Relaxed structures: amorphous Ga50Si30Ge20 oxide

A learned potential made each cell by melting and quenching, and DFT then relaxed it at 0 K.

A cell of the glass, with its volume free (Ga18Ge7O63Si11), relaxed in r2SCAN+rVV10:
99
Lattice="11.0161 0 0 0 11.0161 0 0 0 11.0161" pbc="T T T"
Ge 2.168 3.759 0.322
O 9.451 4.968 0.264
O 6.846 10.03 0.28
Ga 10.102 1.519 0.509
Ga 4.417 1.427 0.551
O 0.144 0.048 0.715
Ge 4.907 6.941 0.932
Ge 7.478 8.482 0.88
Ga 10.627 9.234 0.916
O 3.549 2.931 1.002
O 10.959 7.266 0.968
O 6.115 1.467 1.111
O 3.383 10.955 1.125
Si 7.024 0.176 1.424
O 8.584 0.648 1.589
O 1.598 4.839 1.564
O 8.962 8.916 1.648
Ga 1.678 0.096 1.778
O 6.296 7.606 1.821
O 10.349 2.59 2
Ga 9.411 4.199 2.024
O 3.829 6.252 2.086
O 0.997 9.413 2.385
O 7.951 3.165 2.59
Ga 0.078 6.654 2.682
Si 2.616 5.427 2.771
O 6.51 10.454 2.807
O 1.848 1.378 3.104
Ga 9.114 1.556 3.184
O 9.722 5.535 3.224
O 1.646 6.461 3.532
O 5.775 4.557 3.64
Ge 6.611 2.982 3.716
O 3.042 4.194 3.693
O 10.413 0.109 3.818
O 5.106 1.908 3.811
Ga 3.292 2.44 3.779
O 10.274 7.95 3.848
Ge 0.072 9.484 3.911
Ge 6.014 0.192 4.314
O 7.443 1.387 4.313
O 10.135 2.563 4.518
Ga 0.63 1.49 4.584
O 7.358 6.482 4.779
O 4.419 10.582 4.763
Ga 9.166 6.737 4.92
Si 6.451 5.205 4.98
O 1.258 9.59 5.198
O 7.389 3.806 5.279
O 2.378 2.04 5.423
Ga 9.179 3.557 5.73
O 6.639 10.288 5.911
O 9.783 5.248 6.052
O 5.409 5.263 6.214
O 4.842 7.749 6.171
Ga 4.823 9.515 6.192
O 0.148 0.597 6.332
O 9.252 7.952 6.273
Si 1.113 10.273 6.654
O 8.877 0.002 7.021
Si 2.766 1.637 6.976
O 2.44 0.03 7.098
O 9.485 2.574 7.203
Si 5.189 6.56 7.171
Si 9.963 1.076 7.429
O 4.336 1.653 7.408
O 1.401 5.551 7.351
Si 7.404 10.531 7.384
Ga 10.638 5.538 7.656
O 0.649 9.209 7.744
Ga 8.307 7.714 7.758
O 1.93 2.607 7.907
O 4.65 9.999 7.946
O 6.607 6.72 8.051
O 6.615 0.703 8.189
O 4.052 6.283 8.281
O 7.491 9.229 8.294
Si 5.015 0.499 8.359
Ge 2.409 5.933 8.707
O 9.616 6.666 8.717
O 10.707 0.97 8.847
O 10.5 4.155 9.019
Ga 0.576 2.586 9.061
O 7.788 4.51 9.27
Si 0.959 8.799 9.298
O 1.538 7.282 9.432
Ga 6.805 5.946 9.77
O 4.443 0.523 9.902
O 2.522 4.647 9.882
Si 9.114 3.97 9.964
O 1.978 9.836 9.96
O 10.529 8.804 10.082
O 9.036 2.444 10.407
Ga 9.822 6.884 10.574
O 7.941 7.309 10.602
Ga 3.659 9.842 10.597
O 0.996 2.533 10.851
O 5.454 5.656 10.9
O 4.313 8.212 10.902

A cell of the glass, with its volume free (Ga18Ge7O63Si11), relaxed in r2SCAN+rVV10:
99
Lattice="10.8353 0 0 0 10.8353 0 0 0 10.8353" pbc="T T T"
Si 6.645 5.04 0.158
O 10.203 6.19 0.167
Ga 3.338 4.975 0.338
O 0.75 1.217 0.393
O 8.291 1.48 0.421
O 9.623 9.89 0.384
O 2.4 9.573 0.475
Ge 4.181 2.064 0.582
O 5.726 1.452 0.816
Si 0.113 2.628 0.991
O 2.399 6.43 1.089
Ge 1.702 0.111 1.296
O 7.932 7.771 1.302
Ga 3.31 8.011 1.307
O 3.922 3.6 1.41
Si 7.145 1.172 1.506
O 1.316 3.535 1.622
Ge 8.539 9.386 1.638
O 3.089 1.193 1.743
O 7.032 5.205 1.676
O 7.134 10.41 1.77
O 10.068 2.144 2.278
O 1.092 10.233 2.742
Ga 2.609 2.899 2.806
Ga 6.974 6.635 2.827
O 7.326 1.928 2.941
O 3.307 8.724 3.017
O 5.081 6.413 3.152
O 9.269 9.392 3.226
O 6.607 8.455 3.766
Si 1.863 9.218 3.779
Ge 10.473 2.643 3.889
O 10.377 4.381 4.005
O 8.354 6.276 3.988
O 1.302 2.013 4.132
O 3.793 3.164 4.121
O 4.845 0.218 4.209
O 0.861 8.064 4.225
Ga 4.902 9.263 4.189
O 2.737 5.876 4.422
Si 7.718 1.555 4.464
Ge 8.033 9.247 4.48
Si 4.301 6.268 4.552
O 7.487 0.012 4.85
O 9.254 1.891 4.858
Si 9.268 5.298 4.861
O 2.434 10.032 5.029
O 4.45 7.769 5.319
Ga 1.841 0.803 5.544
O 6.724 2.234 5.594
O 4.999 5.247 5.637
Ga 1.354 5.658 5.583
O 10.424 6.23 5.645
Ga 10.506 8.125 5.656
Ga 3.221 3.326 5.785
Ga 5.33 0.807 5.882
O 8.523 4.398 5.917
O 8.793 8.628 5.879
O 1.498 3.914 6.249
O 3.385 1.506 6.492
O 5.616 9.897 6.598
O 0.492 0.786 6.693
Ga 7.601 3.283 7
Ga 4.899 8.221 7.099
O 0.647 8.613 7.082
Si 5.031 5.001 7.259
O 1.841 6.24 7.325
O 3.738 3.993 7.499
O 5.55 1.321 7.769
O 6.351 4.329 7.771
O 3.196 8.607 7.823
Si 1.746 7.777 7.854
O 4.76 6.43 7.971
Ga 1.873 4.1 8.165
Si 0.776 0.963 8.271
O 8.629 2.527 8.318
Ga 6.275 10.318 8.43
Ge 3.888 1.138 8.468
O 6.124 8.436 8.53
O 1.074 2.514 8.629
O 2.269 0.236 8.688
O 10.48 0.089 9.032
O 9.241 8.394 9.192
O 7.868 10.667 9.19
O 4.594 10.588 9.433
O 1.581 7.843 9.483
Ga 5.551 7.074 9.613
Ga 3.194 9.341 9.594
Si 9.277 9.97 9.568
O 3.717 2.372 9.77
O 2.057 4.959 9.811
Ge 8.526 2.712 10.029
O 7.245 6.266 10.031
O 7.078 3.637 10.387
Ga 1.043 6.408 10.542
Ga 8.814 7.188 10.486
O 5.056 5.41 10.596
O 4.356 8.103 10.644
O 10.063 3.331 10.672

A cell of the glass, with its volume free (Ga18Ge7O63Si11), relaxed in r2SCAN+rVV10:
99
Lattice="10.9534 0 0 0 10.9534 0 0 0 10.9534" pbc="T T T"
O 7.316 1.616 0.043
Si 7.886 9.222 0.132
O 10.505 0.334 0.202
O 3.241 4.91 0.325
Si 4.837 4.924 0.492
O 9.249 8.412 0.485
Ga 5.219 1.74 0.928
Ga 10.806 1.985 0.946
O 1.634 2.466 0.925
O 0.599 7.35 0.869
O 5.419 6.276 1.109
Si 0.495 5.79 1.312
O 5.291 3.653 1.435
O 7.544 10.144 1.394
O 9.794 5.42 1.462
O 3.797 8.959 1.557
Ga 7.959 0.953 1.789
O 9.447 2.157 2.1
O 3.917 0.803 2.158
Ga 4.575 7.401 2.228
O 6.3 1.581 2.401
Ga 2.563 2.031 2.518
O 1.291 5.377 2.61
O 7.697 3.864 3.104
Ga 8.747 5.354 3.089
Ga 5.939 3.27 3.153
O 3.221 3.611 3.151
O 5.74 8.523 3.204
O 3.681 6.294 3.345
O 7.988 6.966 3.278
Ga 4.56 10.354 3.338
O 1.122 1.449 3.422
Si 2.655 5.075 3.501
O 8.277 0.786 3.713
Ga 9.031 2.625 3.91
Si 7.029 7.984 4.051
O 9.872 4.438 4.35
O 3.204 9.804 4.384
O 7.992 9.266 4.57
O 5.834 10.887 4.578
Si 7.405 10.85 4.709
O 5.408 3.295 4.892
Si 0.799 1.125 4.965
O 2.158 5.07 5.072
O 1.554 7.866 5.089
O 10.208 1.667 5.177
O 0.805 10.468 5.228
Si 2.037 9.412 5.396
O 6.527 7.444 5.479
O 7.846 2.69 5.615
O 7.069 5.145 5.773
O 1.74 1.889 6.025
Si 6.551 3.648 5.962
Ga 10.174 4.772 6.133
Ge 1.962 6.476 6.064
O 8.102 0.081 6.239
Ga 8.813 9.345 6.483
Si 7.342 6.56 6.592
Ga 9.03 1.771 6.663
O 8.988 6.158 6.732
O 0.499 5.954 6.959
O 10.417 8.788 6.981
O 2.45 9.424 6.997
O 10.112 3.328 7.253
O 3.207 6.767 7.262
O 7.83 8.127 7.473
O 6.218 3.507 7.566
Ga 2.182 1.649 7.744
Ga 10.199 7.184 7.768
O 5.145 8.928 7.848
O 3.691 0.727 7.896
Ge 3.508 8.39 7.927
O 6.45 6.284 8.015
O 6.376 0.894 8.454
O 9.06 1.429 8.48
O 0.67 0.747 8.574
Ga 10.715 2.49 8.811
Ge 6.639 4.677 8.81
Ga 6.479 8.158 8.775
O 1.652 3.104 8.86
Ge 4.793 0.836 9.188
O 8.231 4.619 9.434
Ge 7.765 0.831 9.508
O 10.096 6.705 9.594
O 3.187 8.265 9.676
O 0.289 8.985 9.689
O 8.203 10.1 9.71
O 5.396 4.66 9.955
Ge 0.691 10.655 10.018
O 4.333 2.102 10.323
O 4.981 10.466 10.399
O 10.112 3.007 10.455
Ga 2.125 3.713 10.545
Ga 9.683 4.837 10.492
O 6.787 8.152 10.538
Si 10.546 7.906 10.668
O 2.283 10.711 10.73
O 0.694 4.961 10.874
Ge 3.563 9.513 10.874

A cell of the glass, with its volume free (Ga18Ge8O63Si10), relaxed in r2SCAN+rVV10:
99
Lattice="11.0298 0 0 0 11.0298 0 0 0 11.0298" pbc="T T T"
O 0.437 3.109 0.056
Si 1.141 6.865 0.364
Si 6.74 4.642 0.891
O 0.027 5.878 1.121
Ga 6.39 0.445 1.241
O 8.954 2.029 1.349
Ga 9.211 6.506 1.398
O 1.793 7.862 1.433
Ga 10.762 2.278 1.501
O 5.648 3.738 1.632
O 9.158 8.328 1.62
O 4.637 0.891 1.652
O 6.588 9.686 1.744
O 7.656 5.606 1.778
O 0.432 0.609 1.93
O 2.554 2.593 2.204
Ga 4.334 2.724 2.323
Ge 8.038 9.199 2.556
O 2.862 10.223 2.617
Ga 2.124 0.946 2.825
Ga 0.381 5.146 2.828
Ge 1.897 8.77 2.887
O 10.967 3.383 2.981
O 6.482 0.898 3.154
O 8.874 10.675 3.22
O 9.849 6.049 3.28
Ga 4.702 10.838 3.256
Ga 10.737 10.785 3.439
O 2.049 5.163 3.483
O 0.336 9.09 3.562
O 2.906 7.855 3.988
O 7.875 8.269 4.099
Ge 7.853 0.94 4.194
O 3.687 1.017 4.228
O 4.325 3.719 4.202
O 5.212 9.346 4.231
O 0.898 0.856 4.428
O 9.374 1.854 4.446
Ga 0.235 2.598 4.627
Si 2.831 4.384 4.644
Ga 9.226 6.997 4.657
Si 4.031 8.468 4.947
O 7.177 2.563 5.077
O 1.995 3.057 5.236
O 4.972 7.256 5.539
Ga 6.658 8.165 5.535
Ga 5.536 3.257 5.594
O 7.602 10.983 5.645
Ga 2.919 1.453 5.815
O 10.273 3.829 5.784
O 10.556 7.394 5.776
O 2.966 5.33 5.917
O 7.806 6.569 5.861
Ge 8.78 2.76 6.017
O 3.416 9.413 6.107
O 9.888 9.951 6.251
O 5.851 4.849 6.452
O 4.601 2.03 6.714
Si 8.748 10.958 6.834
Ga 4.359 5.981 6.856
Si 10.545 8.586 6.853
O 9.352 1.416 6.998
O 2.007 0.641 7.102
O 6.332 8.917 7.118
Ge 7.584 5.387 7.169
O 7.999 3.693 7.27
O 0.99 8.849 7.371
Ga 10.745 4.576 7.479
Ge 2.675 8.931 7.614
O 3.322 7.332 7.969
O 9.272 5.602 8.056
O 9.623 8.218 8.146
O 0.531 3.161 8.209
O 8.111 10.481 8.222
Si 4.952 1.623 8.345
O 0.636 5.979 8.313
O 5.631 0.143 8.399
Si 6.619 9.848 8.406
O 3.895 4.962 8.466
O 6.57 6.036 8.473
Si 2.292 0.516 8.691
Ga 2.402 5.952 8.943
O 2.874 10.022 8.945
O 5.796 2.85 8.95
O 3.506 1.534 9.085
Ge 10.117 6.887 9.158
Ga 5.485 4.592 9.296
O 0.944 0.765 9.543
Ge 0.038 2.279 9.614
O 9.324 2.033 9.697
O 6.531 8.855 9.708
Ga 7.014 7.123 9.963
O 0.244 7.64 10.29
O 8.783 6.699 10.437
O 2.327 6.017 10.731
O 7.115 1.082 10.799
O 5.941 5.663 10.826
Si 8.271 2.214 10.917
O 7.619 3.728 10.881

A cell of the glass, with its volume free (Ga18Ge7O63Si11), relaxed in r2SCAN+rVV10:
99
Lattice="11.3009 0 0 0 11.3009 0 0 0 11.3009" pbc="T T T"
Ga 10.326 3.229 0.038
O 9.071 7.28 0.21
O 9.369 9.939 0.221
Si 5.968 0.416 0.261
Si 3.277 10.607 0.507
O 6.476 1.917 0.595
Ga 7.808 8.797 0.594
O 9.744 1.678 0.967
O 3.352 2.956 0.984
O 7.117 10.742 0.962
O 4.584 0.096 1.056
Ga 8.803 0.156 1.173
Si 5.66 6.629 1.37
O 6.686 5.283 1.566
O 6.528 7.949 1.571
O 11.127 3.645 1.772
Ga 9.969 7.312 1.827
O 2.347 10.261 1.765
Ga 6.263 3.105 1.894
O 1.234 1.489 2.443
O 4.446 6.423 2.382
O 0.283 6.6 2.375
O 8.982 8.663 2.544
Ga 10.737 1.803 2.562
O 9.291 5.617 2.563
Ga 3.064 2.639 2.737
Si 7.781 5.045 2.799
Ge 11.018 5.012 2.823
O 7.792 3.45 2.869
O 9.458 11.201 2.857
O 4.904 3.397 3.03
Ga 2.088 0.037 3.181
O 2.569 4.253 3.639
Ga 4.262 5.079 3.553
Si 9.261 9.815 3.69
O 3.283 1.262 4.024
O 7.269 5.929 4.038
O 10.042 2.067 4.203
O 10.68 9.463 4.357
O 11.238 4.422 4.455
O 8.081 9.894 4.788
O 1.524 10.869 4.87
O 4.903 5.568 5.19
Si 10.779 2.995 5.25
Si 6.312 6.308 5.288
Ga 2.06 4.031 5.385
Si 0.572 9.661 5.416
O 6.245 7.898 5.488
O 1.382 8.239 5.457
O 1.026 2.451 5.55
Ga 2.565 1.194 5.795
O 10.316 6.584 5.765
O 1.918 5.617 6.163
Ge 0.687 6.792 6.151
Ge 7.335 9.111 6.182
O 3.28 3.1 6.496
O 9.981 3.401 6.548
O 7.199 5.664 6.575
O 0.067 10.005 6.897
O 3.407 0.237 7.042
Ga 8.985 6.568 7.021
O 8.468 8.269 7.216
O 6.453 10.173 7.219
O 0.746 7.153 7.959
Ge 6.513 4.853 8.088
O 7.393 3.401 8.237
Ga 9.214 3.589 8.173
Ge 3.422 3.668 8.156
O 4.788 4.774 8.244
O 1.113 1.265 8.291
Ga 0.58 9.043 8.319
O 9.457 5.488 8.437
Ga 2.715 0.37 8.677
O 2.039 4.572 8.794
O 4.578 8.076 8.845
O 2.3 9.575 8.833
Ga 6.905 10.367 8.958
O 6.966 6.21 9.128
O 8.647 10.823 9.134
O 3.47 2.308 9.268
O 10.01 2.383 9.278
Ge 1.314 6.062 9.329
Si 0.047 1.485 9.448
O 10.552 8.829 9.505
Si 3.237 8.513 9.673
Ge 5.88 7.397 9.809
O 5.803 0.097 9.994
Si 9.851 10.202 9.968
O 11.01 0.035 10.077
O 2.387 7.206 10.075
O 6.942 8.767 10.138
Ga 9.531 5.937 10.297
O 0.078 5.684 10.452
O 2.635 0.32 10.645
O 0.697 2.431 10.673
Ga 2.54 2.238 10.917
O 8.99 4.352 10.986
O 3.704 9.255 11.029
O 5.131 6.55 11.13

A cell of the glass, with its volume free (Ga18Ge7O63Si11), relaxed in r2SCAN+rVV10:
99
Lattice="10.7671 0 0 0 10.7671 0 0 0 10.7671" pbc="T T T"
O 0.83 2.875 0.044
O 0.378 0.153 0.098
O 7.738 7.41 0.105
O 3.106 10.046 0.063
Si 4.64 9.571 0.157
Ge 9.931 2.955 0.569
O 8.447 10.411 0.583
O 6.376 2.146 0.698
O 4.82 8.017 0.767
Ga 2.382 4.238 1.047
O 9.3 4.516 0.962
Ge 7.763 1.178 1.129
Ge 1.759 10.23 1.128
O 5.466 10.436 1.223
O 3.538 2.868 1.29
O 10.325 6.768 1.365
Ga 6.499 7.273 1.42
O 3.262 5.972 1.656
O 9.205 2.048 1.936
O 1.378 8.757 1.895
Si 10.299 5.302 1.997
O 0.919 4.529 2.125
O 2.249 0.688 2.229
O 6.627 5.694 2.33
Si 3.287 1.891 2.545
O 6.825 8.606 2.812
O 7.41 0.667 2.853
Ga 5.792 10.446 3.009
O 4.612 1.351 3.339
O 9.504 8.402 3.29
O 9.594 5.211 3.503
Ga 3.035 6.442 3.464
Ga 0.544 8.461 3.49
O 2.412 2.787 3.574
O 10.477 0.295 3.716
Ga 8.998 1.278 3.693
Ga 7.651 5.406 3.731
O 4.046 7.876 3.934
Si 8.052 8.412 3.887
O 1.188 6.698 3.979
O 3.608 5.147 4.633
O 7.839 6.987 4.735
O 5.078 10.187 4.769
O 9.1 2.584 4.938
Ga 0.132 5.463 4.885
O 1.223 9.392 4.904
Ge 2.839 3.659 4.98
O 7.774 9.567 5.005
Si 0.435 0.013 5.152
O 6.568 2.023 5.213
Ga 4.93 1.276 5.297
O 7.465 4.577 5.396
Ge 4.454 8.625 5.435
O 1.141 4.04 5.585
O 1.35 1.246 5.681
Si 7.734 2.959 5.757
O 3.75 2.562 6.039
O 5.94 8.082 6.281
O 10.013 10.639 6.267
O 9.897 5.82 6.415
Si 7.268 8.992 6.444
Ga 8.018 6.166 6.531
Ga 0.709 2.566 6.722
O 3.348 8.822 6.726
O 8.513 8.148 7.112
O 4.804 0.619 7.241
O 7.991 2.866 7.323
O 7.065 10.233 7.429
Ga 9.943 9.386 7.529
O 1.861 6.076 7.581
O 0.551 8.234 7.798
Ga 3.43 1.714 7.942
O 4.596 4.956 7.891
Ga 0.063 6.422 7.926
Ga 2.421 7.904 7.943
O 2.089 3.132 8.028
O 7.055 5.967 8.019
O 10.466 2.245 8.202
Si 5.87 0.046 8.33
Ga 2.88 4.757 8.397
O 2.13 0.556 8.536
Ga 8.691 1.673 8.47
Si 5.888 5.23 8.838
O 9.384 10.626 8.871
O 6.727 1.243 9.077
Ga 1.056 1.667 9.411
O 9.904 5.973 9.391
O 5.286 9.802 9.434
O 4.384 2.239 9.468
O 6.51 3.855 9.467
O 3.075 7.727 9.621
Si 5.896 2.459 9.93
O 2.708 5.113 10.204
O 5.359 5.996 10.2
O 10.13 8.617 10.229
O 8.821 2.08 10.307
Si 9.729 10.145 10.411
Ge 3.773 6.584 10.748
Ge 9.4 7.072 10.653
